Cu4CdHgI8 (Amm2)

Cu4CdHgI8 was derived from Ag2HgBr4 (I-42m; itself a constructed crystal) by replacing 50% of the Hg by Cd in an ordered pattern, then replacing Ag by Cu, then replacing Br by I.

How was it computed?
HSE06: hybrid DFT (VASP), gave the structure
r2SCAN: meta-GGA DFT (VASP), relaxed for itself
PET-OMat-S: machine-learned potential, relaxed for itself

Computing times, on virtual CPUs of a shared Intel Xeon server
Method | k-points | One run
HSE06 (VASP) | 3×3×2 | 13 min on 16 CPUs
r2SCAN (VASP) | 4×4×3 | 5.4 min on 8 CPUs
SCAN+rVV10 (VASP) | 4×4×3 | 14 min on 4 CPUs
r2SCAN+D3(BJ) (VASP) | 4×4×3 | 10 min on 4 CPUs
ωB97X (VASP) | 2×2×2 | 4.1 min on 16 CPUs
PET-OMat-S | n/a | under 1 s on 1 CPU
One run is the wall time to compute the 14-atom cell from scratch, at fixed geometry with those k-points, plus any analysis of its bands, orbitals and charges, which differs between methods. Semilocal runs correct the energies, forces and stresses of HSE06 (VASP) for a coarse k-mesh, and a single run's time leaves them out.

Spin-orbit coupling is left out of the properties listed below, though the crystal holds Hg and I. The formation energy's elemental references include the I2 molecule. The HSE06 k-mesh is coarse, which can put its gap about 0.05 eV off.

Where are the atoms?
The crystal is orthorhombic, Amm2 (No. 38), with a = 8.732 Å, b = 8.732 Å, c = 12.599 Å. Its sites are I 4d (0, 0.261, 0.1312), 4e (1/2, 0.237, 0.1322), 4c (0.261, 0, 0.8685), 4c (0.237, 0, 0.3683); Cu 8f (0.250, 0.249, 0.2500); Cd 2a (0, 0, 0.9997); Hg 2b (1/2, 0, 0.5003).

What does the calculation predict?
Band gap (eV): HSE06 gives 2.06, r2SCAN gives 0.97
Formation energy (eV/atom): HSE06 gives −0.533, r2SCAN gives −0.487, PET-OMat-S gives −0.399
Volume per atom (Å³): HSE06 gives 34.31, r2SCAN gives 33.33, PET-OMat-S gives 34.36
Bulk modulus (GPa): PET-OMat-S gives 17

In HSE06 the gap is direct; the valence edge is mainly I p and Cu d; the conduction edge is mainly Hg s and I p. ωB97X typically makes a semiconductor's gap 4.2 eV too wide. The hybrid ωB97X in the program VASP disagrees on the band gap, giving 6.43 eV. The tight-binding model GFN1-xTB disagrees on the band gap, giving 2.76 eV.

What is known of its stability?
At 0 K, PET-OMat-S finds no imaginary vibration at the zone centre.